Relaxed surfaces of TlNb8P4Se8 (P-6m2)

Miller indices refer to the conventional cell with roughly a = 6.8 Å, c = 11.8 Å. A slab's termination, or an adsorbate's site, needn't be the most stable one. Unless it was free, the lattice is the bulk crystal's, which may come from another functional.

A (0001) slab (16 Nb, 8 P, 16 Se and 2 Tl atoms), relaxed in r2SCAN+rVV10:
42
Lattice="6.789 0 0 0 11.7589 0 0 0 26.5335" pbc="T T F"
Tl 0 0.015 7.671
Se 0 1.999 9.934
Se 3.395 1.971 9.917
Se 1.7 4.906 9.935
Se 5.089 4.906 9.935
Se 0 7.827 9.925
Se 3.395 7.821 9.933
Se 1.718 10.76 9.931
Se 5.071 10.76 9.931
Nb 0 0.002 11.625
Nb 3.395 0.017 11.632
Nb 1.715 2.945 11.634
Nb 5.074 2.945 11.634
Nb 0 5.882 11.635
Nb 3.395 5.876 11.639
Nb 1.696 8.802 11.633
Nb 5.093 8.802 11.633
P 0 1.958 13.257
P 3.395 1.958 13.267
P 1.699 4.899 13.282
P 5.09 4.899 13.282
P 0 7.838 13.266
P 3.395 7.837 13.276
P 1.696 10.779 13.251
P 5.093 10.779 13.251
Nb 3.395 0.003 14.898
Nb 1.698 2.922 14.901
Nb 5.091 2.922 14.901
Nb 0 5.897 14.902
Nb 3.395 5.881 14.909
Nb 1.679 8.824 14.899
Nb 5.11 8.824 14.899
Nb 0 11.755 14.894
Se 0 1.942 16.601
Se 3.395 1.947 16.608
Se 1.676 4.881 16.602
Se 5.113 4.881 16.602
Se 0 7.851 16.616
Se 3.395 7.879 16.6
Se 1.695 10.786 16.599
Se 5.094 10.786 16.599
Tl 3.395 5.894 18.863

A (10-11) slab (32 Nb, 16 P, 32 Se and 4 Tl atoms), relaxed in r2SCAN+rVV10 with the first 28 atoms held:
84
Lattice="13.578 0 0 3.3945 13.1421 0 0 0 25.3164" pbc="T T F"
Nb 5.102 10.656 11.029
Nb 8.476 10.656 11.029
Nb 11.891 10.656 11.029
Nb 15.265 10.656 11.029
P 3.395 8.757 11.171
P 6.789 8.758 11.169
P 10.184 8.757 11.171
P 13.578 8.758 11.169
Nb 3.395 6.415 12.188
Nb 6.789 6.424 12.18
Nb 10.184 6.415 12.188
Nb 13.578 6.424 12.18
Se 1.686 4.459 12.313
Se 5.103 4.459 12.313
Se 8.475 4.459 12.313
Se 11.892 4.459 12.313
Se 3.395 11.745 12.648
Se 10.184 11.745 12.648
Se 6.789 11.755 12.668
Se 13.578 11.755 12.668
Nb 6.789 9.349 13.643
Nb 13.578 9.349 13.643
Nb 3.395 9.348 13.655
Nb 10.184 9.348 13.655
P 5.09 7.444 13.797
P 8.488 7.444 13.797
P 11.879 7.444 13.797
P 15.277 7.444 13.797
Se 5.098 12.436 6.56
Se 11.887 12.436 6.56
Nb 3.54 11.712 8.416
Nb 6.644 11.718 8.426
Nb 10.329 11.712 8.416
Nb 13.433 11.718 8.426
P 8.488 9.98 8.504
P 15.277 9.98 8.504
P 5.097 9.843 8.637
P 11.886 9.843 8.637
Se 3.367 5.8 9.495
Se 6.816 5.787 9.521
Se 10.156 5.8 9.495
Se 13.605 5.787 9.521
Nb 8.482 7.75 9.683
Nb 15.271 7.75 9.683
Se 8.492 13.02 9.721
Se 15.281 13.02 9.721
Nb 5.096 7.653 9.764
Nb 11.885 7.653 9.764
Se 5.081 13.016 10.009
Se 11.87 13.016 10.009
Tl 3.404 2.696 10.346
Tl 10.193 2.696 10.346
Nb 1.678 5.111 14.798
Nb 5.131 5.115 14.798
Nb 8.467 5.111 14.798
Nb 11.92 5.115 14.798
Se 3.382 3.065 14.958
Se 6.825 3.083 14.989
Se 10.171 3.065 14.958
Se 13.614 3.083 14.989
Se 5.108 10.423 15.327
Se 8.46 10.402 15.336
Se 11.897 10.423 15.327
Se 15.249 10.402 15.336
Tl 10.091 13.043 15.588
Tl 16.88 13.043 15.588
Nb 5.024 8.046 16.213
Nb 8.558 8.023 16.224
Nb 11.813 8.046 16.213
Nb 15.347 8.023 16.224
P 3.415 6.158 16.27
P 10.204 6.158 16.27
P 6.776 6.295 16.44
P 13.565 6.295 16.44
Nb 3.433 3.981 17.266
Nb 6.801 4.021 17.293
Nb 10.222 3.981 17.266
Nb 13.59 4.021 17.293
Se 3.388 8.802 18.024
Se 10.177 8.802 18.024
Se 5.142 2.449 18.264
Se 11.931 2.449 18.264
Se 1.734 3.84 19.08
Se 8.523 3.84 19.08

A (0001) slab (8 Nb, 4 P, 8 Se and 1 Tl atoms), relaxed in r2SCAN+rVV10 with the first 8 atoms held:
21
Lattice="6.789 0 0 -3.3945 5.8794 0 0 0 24.0079" pbc="T T F"
P 0 1.957 10.741
P 3.395 1.96 10.741
P -1.699 4.901 10.741
P 1.699 4.901 10.741
Nb 0 0 12.381
Nb 3.395 0.011 12.376
Nb 1.707 2.934 12.376
Nb 5.082 2.934 12.376
Se 0 1.961 7.402
Se 3.395 1.96 7.4
Se -1.697 4.899 7.402
Se 1.697 4.899 7.402
Nb 0 0 9.102
Nb 3.395 0 9.101
Nb -1.698 2.94 9.101
Nb 1.698 2.94 9.101
Se 0 1.984 14.077
Se 3.395 1.96 14.091
Se -1.676 4.887 14.077
Se 1.676 4.887 14.077
Tl 0 0 16.302

A (10-11) slab (16 Nb, 8 P, 16 Se and 2 Tl atoms), relaxed in r2SCAN+rVV10 with the first 19 atoms held:
42
Lattice="6.789 0 0 3.3945 13.1421 0 0 0 24.5601" pbc="T T F"
P 5.094 10.074 10.158
P 8.484 10.074 10.158
Nb 5.102 7.732 11.186
Nb 8.476 7.732 11.186
Se 3.395 5.783 11.285
Se 6.789 5.761 11.289
Se 5.08 13.052 11.656
Se 8.498 13.052 11.656
Tl 3.395 2.626 11.912
Nb 5.102 10.656 12.648
Nb 8.476 10.656 12.648
P 3.395 8.757 12.79
P 6.789 8.758 12.788
Nb 3.395 6.415 13.807
Nb 6.789 6.424 13.799
Se 1.686 4.459 13.932
Se 5.103 4.459 13.932
Se 3.395 11.745 14.268
Se 6.789 11.755 14.287
P 3.395 11.218 7.508
P 6.789 11.233 7.515
Nb 5.076 13.004 7.675
Nb 8.502 13.004 7.675
Se 5.093 7.106 8.532
Se 8.485 7.106 8.532
Nb 3.395 9.012 8.697
Nb 6.789 9.016 8.692
Se 3.395 1.341 8.873
Se 6.789 1.347 8.9
Nb 3.395 11.993 9.964
Nb 6.789 11.992 9.974
P 5.074 7.524 15.342
P 8.504 7.524 15.342
Nb 3.395 9.398 15.281
Nb 6.789 9.401 15.276
Nb 1.699 5.321 16.281
Nb 5.09 5.321 16.281
Se 5.089 10.209 17.059
Se 8.489 10.209 17.059
Tl 3.395 12.679 17.198
Se 3.395 3.875 17.366
Se 6.789 5.31 18.08

A (21-30) slab (40 Nb, 20 P, 40 Se and 5 Tl atoms), relaxed in r2SCAN+rVV10 with the first 36 atoms held:
105
Lattice="11.7535 0 0 0 17.962 0 0 0 25.9032" pbc="T T F"
Nb 1.635 0.63 11.468
Nb 10.119 0.63 11.468
Nb 1.635 9.626 11.455
Nb 10.119 9.626 11.455
P 0 7.696 11.834
Se 3.333 7.707 11.846
Se 8.42 7.707 11.846
P 0 16.679 11.836
Se 3.351 16.679 11.836
Se 8.402 16.679 11.836
Nb 1.635 3.856 12.586
Nb 10.119 3.856 12.586
Nb 1.64 12.83 12.577
Tl 5.877 12.83 12.577
Nb 10.113 12.83 12.577
P 0 1.924 12.95
Se 3.333 1.929 12.935
Se 8.42 1.929 12.935
P 0 10.908 12.947
Se 3.333 10.892 12.95
Se 8.42 10.892 12.95
Nb 1.635 7.045 13.69
Nb 10.119 7.045 13.69
Nb 1.635 16.041 13.678
Nb 10.119 16.041 13.678
P 0 5.132 14.059
Se 3.351 5.132 14.059
Se 8.402 5.132 14.059
P 0 14.111 14.057
Se 3.333 14.122 14.069
Se 8.42 14.122 14.069
Nb 1.64 1.283 14.799
Tl 5.877 1.283 14.799
Nb 10.113 1.283 14.799
Nb 1.635 10.271 14.808
Nb 10.119 10.271 14.808
Se 1.779 2.247 6.894
Se 9.974 2.247 6.894
P 0 13.987 8.081
Se 3.196 7.026 8.234
Se 8.558 7.026 8.234
Se 3.24 16.088 8.217
Se 8.514 16.088 8.217
Nb 1.711 0.119 8.287
Nb 10.042 0.119 8.287
P 0 16.21 8.43
P 0 7.15 8.507
Nb 1.678 8.961 8.556
Nb 10.075 8.961 8.556
Nb 1.628 3.079 9.263
Nb 10.125 3.079 9.263
Nb 1.495 12.363 9.357
Nb 10.258 12.363 9.357
Se 3.399 10.489 9.524
Se 8.354 10.489 9.524
Tl 5.877 16.911 9.647
P 0 1.272 9.724
Se 3.417 1.294 9.748
Se 8.337 1.294 9.748
P 0 10.43 9.68
Tl 5.877 6.692 9.981
Nb 1.632 6.488 10.324
Nb 10.121 6.488 10.324
Nb 1.623 15.465 10.289
Nb 10.13 15.465 10.289
Se 3.314 4.496 10.622
Se 8.439 4.496 10.622
P 0 4.52 10.706
Se 3.331 13.565 10.651
Se 8.423 13.565 10.651
P 0 13.61 10.912
P 0 8.348 15.138
P 0 17.324 15.061
Se 3.374 8.355 15.231
Se 8.379 8.355 15.231
Se 3.36 17.307 15.203
Se 8.393 17.307 15.203
Nb 1.649 4.57 15.911
Nb 10.105 4.57 15.911
Nb 1.641 13.539 15.894
Nb 10.113 13.539 15.894
P 0 2.662 16.039
Tl 5.877 6.177 16.041
P 0 11.585 16.098
Se 3.336 2.606 16.426
Se 8.418 2.606 16.426
Se 3.271 11.583 16.511
Se 8.483 11.583 16.511
Nb 1.591 16.645 16.899
Nb 10.162 16.645 16.899
Nb 1.635 7.764 16.984
Nb 10.119 7.764 16.984
P 0 5.896 17.254
P 0 14.772 17.285
Se 3.179 5.8 17.614
Se 8.574 5.8 17.614
Se 3.153 14.851 17.622
Se 8.601 14.851 17.622
Nb 1.359 1.849 17.853
Nb 10.395 1.849 17.853
Nb 1.407 10.627 17.902
Nb 10.347 10.627 17.902
P 0 17.901 18.431
Se 1.928 8.728 19.305
Se 9.825 8.728 19.305

A (11-22) slab (32 Nb, 16 P, 32 Se and 4 Tl atoms), relaxed in r2SCAN+rVV10 with the first 29 atoms held:
84
Lattice="11.7589 0 0 0 13.5734 0 0 0 26.3804" pbc="T T F"
Se 4.893 12.221 11.177
Se 10.772 12.209 11.198
Nb 2.934 6.22 11.633
Nb 8.814 6.21 11.65
Nb 0.011 9.895 11.808
Nb 5.879 9.9 11.81
Se 1.973 3.896 12.262
Se 7.839 3.88 12.253
P 4.901 7.632 12.458
P 10.78 7.63 12.462
Se 1.96 11.382 12.666
Se 7.853 11.366 12.657
Nb 0 5.362 13.109
Nb 5.891 5.366 13.112
Nb 8.814 9.042 13.286
Nb 2.934 9.051 13.269
Se 10.772 3.041 13.742
Se 4.893 3.052 13.722
P 1.957 6.782 13.929
P 7.839 6.782 13.929
Tl 5.879 13.569 13.929
Se 4.893 10.512 14.137
Se 10.772 10.523 14.117
Nb 2.934 4.513 14.59
Nb 8.814 4.522 14.573
Nb 0 8.202 14.75
Nb 5.891 8.198 14.747
Se 1.96 2.182 15.193
Se 7.853 2.198 15.201
Se 5.83 12.003 6.553
Se 10.72 12.201 6.653
Nb 8.379 11.915 7.408
Se 5.052 6.834 7.634
Se 10.869 6.75 7.653
Nb 3.655 10.964 7.724
Tl 5.369 3.924 7.952
P 1.581 9.638 8.17
P 7.741 9.8 8.186
Nb 8.984 7.786 8.829
Nb 11.687 11.385 8.843
Nb 2.991 7.84 8.857
Se 2.217 12.76 8.926
Nb 5.98 11.415 9.096
Se 1.958 5.553 9.241
Se 7.829 5.574 9.265
P 4.793 9.34 9.522
Se 7.964 13.138 9.488
P 10.717 9.334 9.683
Nb 11.745 7.04 10.134
Nb 5.846 7.057 10.129
Nb 8.782 10.705 10.35
Nb 2.9 10.633 10.388
Se 4.897 4.755 10.797
Se 10.768 4.756 10.767
Tl 0.085 1.765 11.048
P 7.811 8.423 11.036
P 1.93 8.412 11.068
P 4.878 5.984 15.347
P 10.754 5.997 15.312
Se 1.982 9.663 15.608
Se 7.839 9.668 15.61
Nb 5.845 3.704 16.036
Nb 11.734 3.786 16.016
Nb 2.915 7.365 16.259
Nb 8.78 7.379 16.253
Tl 0.06 11.891 16.614
P 7.767 5.091 16.704
P 1.871 5.082 16.848
Se 5.019 1.284 16.945
Se 4.888 8.845 17.116
Se 10.754 8.861 17.15
Nb 3.014 2.997 17.289
Nb 8.747 3.054 17.543
Nb 0.103 6.602 17.541
Se 11.069 1.709 17.553
Nb 6.029 6.651 17.559
P 4.78 4.632 18.179
P 10.399 4.816 18.199
Nb 0.753 3.542 18.694
Se 2.109 7.611 18.709
Se 7.917 7.679 18.733
Nb 5.449 2.548 19.001
Se 7.783 2.347 19.778
Se 2.913 2.476 19.857

A (20-21) slab (32 Nb, 16 P, 32 Se and 4 Tl atoms), relaxed in r2SCAN+rVV10 with the first 34 atoms held:
84
Lattice="6.789 0 0 3.3945 24.2312 0 0 0 25.5092" pbc="T T F"
Se 3.395 5.774 10.787
Se 6.789 5.794 10.778
Se 5.103 17.905 10.798
Se 8.475 17.905 10.798
Nb 3.395 22.969 11.048
Nb 6.789 22.967 11.035
Nb 1.707 10.847 11.052
Nb 5.082 10.847 11.052
P 3.395 9.025 11.6
P 6.789 9.024 11.603
P 5.09 21.141 11.599
P 8.488 21.141 11.599
Tl 6.789 2.848 12.075
Se 1.709 0.141 12.415
Se 5.08 0.141 12.415
Se 3.395 12.276 12.413
Se 6.789 12.262 12.396
Nb 3.395 6.966 13.094
Nb 6.789 6.958 13.103
Nb 5.082 19.077 13.11
Nb 8.496 19.077 13.11
Se 1.709 5.076 13.65
Se 5.08 5.076 13.65
Se 3.395 17.176 13.639
Se 6.789 17.196 13.63
Nb 3.395 10.138 13.887
Nb 6.789 10.14 13.899
Nb 5.082 22.249 13.904
Nb 8.496 22.249 13.904
P 1.695 8.312 14.451
P 5.094 8.312 14.451
P 3.395 20.427 14.452
P 6.789 20.426 14.455
Tl 6.789 14.25 14.927
Nb 6.789 8.446 7.568
Se 3.395 18.711 7.621
Nb 5.22 20.532 7.636
Nb 8.358 20.532 7.636
Se 1.657 6.478 7.766
Se 5.132 6.478 7.766
Nb 3.395 8.308 7.773
Se 6.789 18.553 7.831
Nb 6.789 11.405 8.313
Nb 5.222 23.556 8.414
Nb 8.356 23.556 8.414
Nb 3.395 11.425 8.544
P 1.658 9.708 8.835
P 5.131 9.708 8.835
P 3.395 21.856 8.797
P 6.789 21.814 8.894
Tl 3.395 15.897 9.174
Se 6.789 0.915 9.305
Se 5.134 13.046 9.419
Se 8.444 13.046 9.419
Se 3.395 0.97 9.529
Nb 1.712 7.649 10.227
Nb 5.077 7.649 10.227
Nb 3.395 19.791 10.188
Nb 6.789 19.765 10.234
Se 6.789 23.634 15.296
Se 3.395 23.664 15.329
Se 1.731 11.509 15.359
Se 5.058 11.509 15.359
Nb 1.674 6.208 15.938
Nb 5.115 6.208 15.938
Nb 3.395 18.32 15.929
Nb 6.789 18.294 15.951
Se 6.789 4.378 16.609
P 3.395 7.944 16.731
Se 5.107 16.5 16.654
Se 8.471 16.5 16.654
Nb 3.395 21.525 16.741
Nb 1.474 9.403 16.785
Nb 5.315 9.403 16.785
Nb 6.789 21.526 16.784
Se 3.395 4.708 17.069
P 5.075 19.731 17.09
P 8.503 19.731 17.09
P 6.789 7.453 17.294
Tl 3.395 0.933 17.968
Se 6.789 10.789 18.322
Se 5.104 22.664 18.351
Se 8.474 22.664 18.351
Se 3.395 9.237 18.667

A (10-10) slab (16 Nb, 8 P, 16 Se and 2 Tl atoms), relaxed in r2SCAN+rVV10 with the first 21 atoms held:
42
Lattice="6.789 0 0 0 11.7535 0 0 0 24.5801" pbc="T T F"
Nb 0 1.635 10.313
Nb 3.395 1.64 10.324
Tl 3.395 5.877 10.324
Nb 0 10.119 10.313
Nb 3.395 10.113 10.324
P 1.699 0 11.303
P 5.09 0 11.303
Se 1.686 3.333 11.311
Se 5.103 3.333 11.311
Se 1.686 8.42 11.311
Se 5.103 8.42 11.311
Nb 1.707 1.635 13.269
Nb 5.082 1.635 13.269
Nb 1.707 10.119 13.269
Nb 5.082 10.119 13.269
P 0 0 14.246
P 3.395 0 14.244
Se 0 3.333 14.23
Se 3.395 3.351 14.244
Se 0 8.42 14.23
Se 3.395 8.402 14.244
Nb 1.576 1.567 7.629
Nb 5.213 1.567 7.629
Nb 1.576 10.187 7.629
Nb 5.213 10.187 7.629
Se 3.395 3.33 8.106
Se 3.395 8.423 8.106
Se 0 3.43 8.301
Se 0 8.323 8.301
P 3.395 0 8.431
P 0 0 8.501
Nb 0 1.672 16.21
Nb 3.395 1.665 16.188
Nb 0 10.082 16.21
Nb 3.395 10.089 16.188
Tl 0 5.877 16.639
P 1.711 0 16.964
P 5.078 0 16.964
Se 1.682 3.201 17.382
Se 5.107 3.201 17.382
Se 1.682 8.552 17.382
Se 5.107 8.552 17.382

A (11-20) slab (32 Nb, 16 P, 32 Se and 4 Tl atoms), relaxed in r2SCAN+rVV10 with the first 42 atoms held:
84
Lattice="11.7589 0 0 0 11.7535 0 0 0 26.6723" pbc="T T F"
P 4.901 0 10.798
P 10.78 0 10.794
Nb 2.934 1.635 10.806
Nb 8.814 1.635 10.786
Se 4.893 3.333 10.785
Se 10.772 3.333 10.808
Se 4.893 8.42 10.785
Se 10.772 8.42 10.808
Nb 2.934 10.119 10.806
Nb 8.814 10.119 10.786
P 1.96 0 12.493
P 7.837 0 12.493
Nb 0.011 1.635 12.493
Nb 5.879 1.64 12.493
Se 7.853 3.333 12.493
Se 1.96 3.351 12.493
Tl 5.879 5.877 12.493
Se 1.96 8.402 12.493
Se 7.853 8.42 12.493
Nb 0.011 10.119 12.493
Nb 5.879 10.113 12.493
P 4.901 0 14.188
P 10.78 0 14.193
Nb 2.934 1.635 14.181
Nb 8.814 1.635 14.2
Se 4.893 3.333 14.202
Se 10.772 3.333 14.179
Se 4.893 8.42 14.202
Se 10.772 8.42 14.179
Nb 2.934 10.119 14.181
Nb 8.814 10.119 14.2
P 1.957 0 15.888
P 7.839 0 15.888
Nb 0 1.64 15.888
Nb 5.891 1.635 15.888
Se 1.973 3.333 15.888
Se 7.839 3.351 15.888
Tl 0 5.877 15.888
Se 1.973 8.42 15.888
Se 7.839 8.402 15.888
Nb 0 10.113 15.888
Nb 5.891 10.119 15.888
Se 4.893 3.248 7.145
Se 10.769 3.232 7.14
Se 4.893 8.505 7.145
Se 10.769 8.522 7.14
P 4.824 0 7.413
P 10.678 0 7.431
Nb 3.1 1.711 7.752
Nb 8.923 1.685 7.793
Nb 3.1 10.042 7.752
Nb 8.923 10.069 7.793
Tl 10.112 5.877 8.763
Nb 5.797 1.648 9.08
Nb 11.673 1.643 9.087
Se 1.877 3.414 9.115
Se 7.752 3.446 9.126
Se 1.877 8.34 9.115
Se 7.752 8.307 9.126
Nb 5.797 10.105 9.08
Nb 11.673 10.11 9.087
P 1.848 0 9.167
P 7.687 0 9.166
P 4.764 0 17.495
P 10.66 0 17.511
Nb 2.863 1.645 17.601
Nb 8.729 1.639 17.599
Se 4.828 3.423 17.567
Se 10.69 3.397 17.608
Se 4.828 8.331 17.567
Se 10.69 8.357 17.608
Nb 2.863 10.109 17.601
Nb 8.729 10.114 17.599
Tl 7.107 5.877 17.98
Nb 5.978 1.66 18.925
Nb 5.978 10.094 18.925
Nb 0.152 1.664 18.953
Nb 0.152 10.09 18.953
P 1.907 0 19.276
P 7.745 0 19.263
Se 1.956 3.225 19.526
Se 1.956 8.529 19.526
Se 7.821 3.218 19.558
Se 7.821 8.536 19.558

A (21-30) slab (40 Nb, 20 P, 40 Se and 5 Tl atoms), relaxed in r2SCAN+rVV10 with the first 42 atoms held:
105
Lattice="11.7535 0 0 0 17.962 0 0 0 25.1605" pbc="T T F"
Nb 1.635 0.63 10.725
Nb 10.119 0.63 10.725
Nb 1.635 9.626 10.713
Nb 10.119 9.626 10.713
P 0 7.696 11.092
Se 3.333 7.707 11.104
Se 8.42 7.707 11.104
P 0 16.679 11.094
Se 3.351 16.679 11.094
Se 8.402 16.679 11.094
Nb 1.635 3.856 11.843
Nb 10.119 3.856 11.843
Nb 1.64 12.83 11.834
Tl 5.877 12.83 11.834
Nb 10.113 12.83 11.834
P 0 1.924 12.207
Se 3.333 1.929 12.192
Se 8.42 1.929 12.192
P 0 10.908 12.204
Se 3.333 10.892 12.207
Se 8.42 10.892 12.207
Nb 1.635 7.045 12.948
Nb 10.119 7.045 12.948
Nb 1.635 16.041 12.935
Nb 10.119 16.041 12.935
P 0 5.132 13.316
Se 3.351 5.132 13.316
Se 8.402 5.132 13.316
P 0 14.111 13.314
Se 3.333 14.122 13.326
Se 8.42 14.122 13.326
Nb 1.64 1.283 14.057
Tl 5.877 1.283 14.057
Nb 10.113 1.283 14.057
Nb 1.635 10.271 14.065
Nb 10.119 10.271 14.065
P 0 8.339 14.429
Se 3.333 8.344 14.414
Se 8.42 8.344 14.414
P 0 17.323 14.427
Se 3.333 17.307 14.43
Se 8.42 17.307 14.43
Se 3.199 6.966 7.483
Se 8.555 6.966 7.483
Se 3.173 15.954 7.47
Se 8.581 15.954 7.47
Nb 1.609 8.93 7.666
Nb 10.144 8.93 7.666
Nb 1.57 17.92 7.65
Nb 10.184 17.92 7.65
P 0 7.098 7.759
P 0 16.063 7.753
Se 3.45 1.279 8.794
Se 8.303 1.279 8.794
Se 3.477 10.259 8.813
Se 8.277 10.259 8.813
P 0 1.302 8.904
Nb 1.654 3.092 8.949
Nb 10.1 3.092 8.949
P 0 10.272 8.863
Nb 1.64 12.036 8.909
Nb 10.114 12.036 8.909
Tl 5.877 16.743 8.885
Tl 5.877 7.684 8.974
Nb 1.658 6.467 9.583
Nb 10.096 6.467 9.583
Nb 1.654 15.457 9.58
Nb 10.1 15.457 9.58
Se 3.398 13.544 9.923
Se 8.356 13.544 9.923
P 0 4.631 10.026
Se 3.419 4.564 9.969
Se 8.335 4.564 9.969
P 0 13.594 10.03
Nb 1.616 13.471 15.094
Nb 10.138 13.471 15.094
Nb 1.624 4.581 15.18
Nb 10.13 4.581 15.18
P 0 2.65 15.446
P 0 11.569 15.405
Se 3.43 2.67 15.538
Se 8.324 2.67 15.538
Se 3.437 11.587 15.456
Se 8.316 11.587 15.456
Nb 1.656 7.833 16.303
Nb 10.098 7.833 16.303
Nb 1.607 16.775 16.252
Nb 10.146 16.775 16.252
P 0 14.826 16.422
P 0 5.957 16.461
Tl 5.877 7.574 16.536
Se 3.124 5.796 16.924
Se 8.629 5.796 16.924
Nb 1.696 1.716 17.039
Nb 10.057 1.716 17.039
Nb 1.704 11.003 17.168
Nb 10.05 11.003 17.168
P 0 0.041 17.688
P 0 9.274 17.661
Se 1.817 13.636 17.72
Se 9.937 13.636 17.72
Se 3.223 9.157 17.926
Se 8.53 9.157 17.926
Se 3.194 17.915 17.947
Se 8.559 17.915 17.947
